Relaxed surfaces of HgGeAlGaAs4 (I-4)

Miller indices refer to the conventional cell with roughly a = 5.8 Å, c = 11.3 Å. A slab's termination, or an adsorbate's site, needn't be the most stable one. Unless it was free, the lattice is the bulk crystal's, which may come from another functional.

A (110) slab (3 Al, 12 As, 3 Ga, 3 Ge and 3 Hg atoms), relaxed in r2SCAN with the first 8 atoms held:
24
Lattice="7.0059 0 0 -2.1797 6.6583 0 0 0 24.5345" pbc="T T F"
As 3.604 2.466 11.182
Ga 3.503 0 11.297
Al -1.09 3.329 11.297
As -0.989 5.795 11.412
Ge 0 0 13.353
As -0.052 2.435 13.353
Hg 2.413 3.329 13.353
As 2.496 5.95 13.352
As -1.04 5.804 6.622
As 3.436 2.571 7.145
Ga 5.659 3.639 7.639
Al 3.09 0.135 7.666
Hg -1.976 6.515 9.021
Ge 2.388 3.34 9.216
As 0.08 2.53 9.279
As 2.444 5.787 9.274
As -0.986 5.794 15.286
Ga -1.049 3.337 15.439
As 3.649 2.426 15.547
Al 1.336 6.605 15.45
Ge 2.093 3.557 16.931
Hg 6.621 0.28 17.056
As -0.032 2.781 17.625
As 2.176 5.808 17.63

A (100) slab (4 Al, 16 As, 4 Ga, 4 Ge and 4 Hg atoms), relaxed in r2SCAN:
32
Lattice="5.8149 0 0 0 11.3449 0 0 0 25.6075" pbc="T T F"
As 4.933 10.355 7.12
As 0.939 0.769 7.158
Hg 1.687 6.832 7.896
Ge 2.941 11.207 8.469
Al 5.784 8.705 8.781
Ga 0.238 2.264 8.973
As 1.45 4.222 9.79
As 4.321 6.991 9.805
As 4.029 1.481 9.92
As 1.715 9.807 10.029
Ge 5.79 5.603 11.229
Hg 5.776 0.006 11.322
Al 2.757 2.916 11.426
Ga 3.051 8.336 11.417
As 4.411 4.181 12.695
As 1.381 7.062 12.675
As 1.526 1.39 12.933
As 4.311 9.853 12.912
Ga 5.671 2.663 14.19
Al 0.15 8.589 14.182
Hg 2.946 5.679 14.286
Ge 2.932 11.275 14.379
As 1.193 4.134 15.578
As 4.693 7.153 15.687
As 4.401 1.319 15.803
As 1.458 9.894 15.817
Ga 2.67 7.936 16.634
Al 2.938 3.032 16.826
Ge 5.782 5.535 17.138
Hg 1.221 1.159 17.711
As 1.969 6.442 18.449
As 3.789 4.683 18.488

A (103) slab (4 Al, 16 As, 4 Ga, 4 Ge and 4 Hg atoms), relaxed in r2SCAN with the first 12 atoms held:
32
Lattice="5.8149 0 0 -2.9074 10.4046 0 0 0 26.3359" pbc="T T F"
As 1.372 3.441 10.944
Hg 2.907 5.53 11.34
As 1.373 7.619 11.736
Ga 2.907 9.514 12.133
As 4.443 1.14 12.441
Ge 0 3.093 12.925
As -1.373 5.045 13.41
Al 0 7.076 13.718
As -1.535 8.971 14.114
Hg 2.907 0.655 14.511
As 1.373 2.744 14.907
Ga 2.907 4.639 15.303
As 2.017 3.746 7.293
As 1.15 7.975 7.527
Al 2.549 5.977 8.056
As 3.914 2.32 8.25
Hg 2.843 9.567 8.459
Ga 0.037 3.766 8.889
As -1.219 5.919 9.317
Ge 0.033 7.945 9.724
As -1.262 9.989 10.265
Al 3.025 1.706 10.455
As 1.542 6.671 15.631
Ge 2.95 8.601 16.145
As 4.505 0.189 16.539
Al -0.008 2.24 16.92
As 4.231 4.087 17.337
Hg -0.322 6.397 17.447
Ga -0.368 10.391 17.908
As -1.71 8.394 18.285
Ge 2.155 4.147 18.617
As 1.39 1.872 18.914

A (102) slab (6 Al, 24 As, 6 Ga, 6 Ge and 6 Hg atoms), relaxed in r2SCAN with the first 16 atoms held:
48
Lattice="5.8149 0 0 0 16.2468 0 0 0 24.4802" pbc="T T F"
As 1.535 3.831 11.13
Ga 2.907 1.779 11.225
Ge 2.907 5.841 11.225
Al 2.907 9.903 11.225
As 1.372 11.838 11.244
Hg 2.907 13.964 11.225
As 1.373 16.09 11.206
As 1.535 7.85 11.32
As 4.28 5.886 13.236
As 4.443 9.873 13.161
As 4.28 1.634 13.274
Hg 0 3.76 13.255
Ga 0 7.821 13.255
Ge 0 11.883 13.255
As 4.442 13.892 13.35
Al 0 15.945 13.255
As 1.537 8.008 6.734
As 1.097 4.098 6.889
As 1.215 15.9 7.027
As 1.339 11.939 7.099
Hg 2.428 1.95 7.511
Ga 2.453 5.923 7.633
Ge 2.53 9.938 7.657
Al 2.514 14.002 7.78
Al 0.064 3.835 9.094
Hg 0.131 7.874 9.051
As 4.498 14.033 9.126
Ge 0.038 16.08 9.134
As 4.43 1.821 9.245
As 4.32 5.793 9.22
As 4.33 9.983 9.221
Ga 5.804 11.97 9.193
As 1.509 15.905 15.241
Ge 2.937 1.64 15.341
As 1.599 3.699 15.346
Al 2.907 5.766 15.298
As 1.427 7.748 15.262
As 1.407 11.935 15.263
Hg 3.046 9.862 15.432
Ga 2.966 13.898 15.387
Ga 5.442 3.711 16.704
Ge 5.44 7.788 16.824
Al 5.34 11.792 16.835
Hg 5.334 15.769 17
As 4.269 5.776 17.377
As 4.124 1.823 17.451
As 3.982 13.621 17.593
As 4.441 9.705 17.759

A (121) slab (5 Al, 20 As, 5 Ga, 5 Ge and 5 Hg atoms), relaxed in r2SCAN with the first 14 atoms held:
40
Lattice="7.0059 0 0 0.2335 10.8007 0 0 0 26.4024" pbc="T T F"
Ga 1.323 8.505 11.095
As 2.33 2.22 11.459
Ge 7.006 1.565 11.728
As 1.222 6.269 12.139
Al 5.916 5.426 12.362
As 0.285 10.114 12.655
Hg 4.826 9.288 12.996
As 5.815 3.102 13.194
Ga 3.503 2.348 13.629
As 4.743 6.864 13.994
Ge 2.413 6.209 14.263
As 3.402 0.112 14.674
Al 1.323 10.07 14.897
As 2.465 3.958 15.19
As 3.489 8.228 7.184
As 3.173 10.736 7.333
As 1.305 4.578 7.722
Al 1.484 6.985 7.993
Hg 0.638 0.39 8.291
Ga 6.346 4.149 8.988
As 7.014 8.596 8.981
Ge 4.744 7.783 9.259
As 5.836 1.74 9.551
Al 3.481 0.654 9.712
As 4.734 5.506 10.171
Hg 2.191 4.59 10.273
As 3.621 9.262 10.787
Hg 6.993 3.137 15.501
As 1.218 7.759 15.743
Ga 5.86 7.173 16.19
As 6.782 0.634 16.452
Ge 4.66 10.796 16.877
As 5.76 4.874 17.172
Al 3.542 3.848 17.479
Hg 2.777 7.424 17.862
As 5.04 8.662 17.963
Ga 1.188 1.684 18.055
As 3.547 1.59 18.505
Ge 0.509 4.041 18.522
As 2.402 5.226 19.207

A (105) slab (5 Al, 20 As, 5 Ga, 5 Ge and 5 Hg atoms), relaxed in r2SCAN with the first 15 atoms held:
40
Lattice="5.8149 0 0 -2.9074 15.6047 0 0 0 25.0799" pbc="T T F"
As 1.372 2.806 10.671
Ga 2.907 13.927 10.955
As -1.373 9.292 11.298
Hg 2.907 4.771 11.483
As 4.443 0.249 11.669
Al 0 11.219 12.011
As 1.373 6.735 12.295
Ge 0 2.062 12.54
As -1.535 12.994 12.784
Ga 2.907 8.51 13.068
As 4.442 3.875 13.411
Hg 0 14.958 13.597
As 1.535 10.436 13.782
Al 0 5.802 14.125
As 1.373 1.318 14.409
As 2.048 3.9 7.138
Hg 2.16 15.415 7.819
As 3.898 2.338 7.995
Ge 0.369 13.354 8.13
As 1.248 7.999 8.31
Al 2.608 5.943 8.385
Ga 0.113 3.613 8.742
As -1.374 14.749 9.161
As 4.637 5.572 9.598
Hg 2.544 9.868 9.556
Al 2.907 1.111 9.907
As 1.341 12.18 10.111
Ge 0.063 7.493 10.385
Ge 2.971 12.218 14.69
As 4.224 7.531 14.943
Ga 2.876 3.138 15.219
Hg -0.343 9.776 15.526
As 1.714 14.13 15.458
As 1.371 4.944 16.027
Ge 2.087 7.215 16.134
Al -0.002 0.534 16.303
As -1.643 11.654 16.743
Ga -0.305 13.697 16.675
As 3.778 1.771 17.108
As 2.022 0.169 17.782
